Relaxed point defects in Sc2SiTe (R-3m)

Each is one defect in a periodic cell, named by the atoms that it adds and removes. Nearby atoms may have rearranged, and its site needn't be the most stable one. Unless it was free, the lattice is the bulk crystal's, which may come from another functional.

One Sc vacancy (Sc23Si12Te12), relaxed in r2SCAN:
47
Lattice="-7.9877 2.3059 -6.7074 -1.9969 -8.0705 -6.7074 9.9847 -21.9057 13.4148" pbc="T T T"
Te -7.976 -6.9 -10.102
Sc -5.923 -12.503 -8.295
Sc -5.965 -5.81 -8.22
Si -4.004 -11.557 -6.707
Si -5.975 -8.053 -6.722
Si -4.027 -4.619 -6.728
Si -6.008 -1.174 -6.72
Sc -3.977 -6.925 -5.252
Sc -6.017 -3.476 -5.285
Sc -3.854 -13.813 -5.171
Sc -1.983 -10.347 -5.244
Te -2.045 -19.635 -3.396
Te -3.998 -9.213 -3.371
Te -1.997 -5.756 -3.378
Te -3.982 -2.268 -3.424
Te -1.958 -12.652 -3.345
Sc -0.124 -18.578 -1.599
Sc -1.97 -14.97 -1.465
Sc 0.073 -11.482 -1.509
Sc -0.046 -4.586 -1.465
Sc -1.988 -1.134 -1.452
Si -1.982 -10.3 -0.077
Si -2.163 -7.964 -0.124
Si -0.044 -6.966 -0.063
Si 0.022 -20.727 -0.02
Si 0.038 -13.826 -0.037
Sc 1.975 -26.513 1.442
Sc 0 -23.092 1.419
Sc 2.023 -12.674 1.444
Sc 2.044 -19.713 1.511
Sc -0.196 -16.009 1.517
Sc 0.029 -9.23 1.473
Te 1.997 -21.921 3.346
Te 1.98 -15.035 3.275
Te 3.947 -25.318 3.361
Te 4.011 -18.45 3.418
Te 2.049 -8.084 3.398
Sc 3.953 -13.82 5.201
Sc 5.974 -24.229 5.267
Sc 3.98 -20.764 5.262
Sc 1.994 -17.289 5.257
Si 2.001 -19.602 6.688
Si 6.047 -19.59 6.666
Si 3.997 -16.12 6.671
Sc 5.979 -21.86 8.122
Sc 5.972 -14.948 8.08
Te 8.031 -20.729 9.975
